Relaxed structures from a DFT study of gaseous In(O2CH); name: (formato)indium

They can include metastable forms and fragments. An ion may have rearranged or come apart. Learned potentials proposed many of the starting structures.

The cation of In(O2CH) (1 C, 1 H, 1 In and 2 O atoms, charge +1, doublet), relaxed in ωB97X-D3(BJ):
5
pbc="F F F"
In 0.792 1.783 -0.257
O 1.046 -0.357 0.026
C -0.214 -0.481 0.07
O -0.969 0.529 -0.048
H -0.656 -1.474 0.209

The anion of In(O2CH) (1 C, 1 H, 1 In and 2 O atoms, charge -1, doublet), relaxed in ωB97X-D3(BJ):
5
pbc="F F F"
In -1.589 -0.306 1.602
O -0.026 1.104 0.173
C 0.402 0.078 -0.406
O 0.033 -1.099 -0.179
H 1.18 0.224 -1.19
